Relaxed crystal structures

Pm5Ni2 (C2/c), relaxed in r2SCAN:
{"group": "C2/c", "cell": {"a": 16.893, "b": 6.517, "c": 6.916, "beta": 96.14}, "sites": [["Pm", "4e", 0, 0.0639, 0.25], ["Pm", "8f", 0.0951, 0.394, 0.924], ["Pm", "8f", 0.2146, 0.0639, 0.3199], ["Ni", "8f", 0.1089, 0.2008, 0.5694]]}

Ni3Be5 (Im-3m), relaxed in r2SCAN:
{"group": "Im-3m", "cell": {"a": 5.153}, "sites": [["Be", "2a", 0, 0, 0], ["Ni", "6b", 0, 0.5, 0.5], ["Be", "8c", 0.25, 0.25, 0.25]]}

CoNiBe3 (I4mm), relaxed in r2SCAN:
{"group": "I4mm", "cell": {"a": 2.584, "c": 12.614}, "sites": [["Be", "2a", 0, 0, 0], ["Be", "2a", 0, 0, 0.2109], ["Be", "2a", 0, 0, 0.8075], ["Ni", "2a", 0, 0, 0.6081], ["Co", "2a", 0, 0, 0.4016]]}

NiIrBe3 (I4mm), relaxed in r2SCAN:
{"group": "I4mm", "cell": {"a": 2.742, "c": 12.717}, "sites": [["Be", "2a", 0, 0, 0], ["Be", "2a", 0, 0, 0.1968], ["Be", "2a", 0, 0, 0.7894], ["Ni", "2a", 0, 0, 0.604], ["Ir", "2a", 0, 0, 0.3917]]}
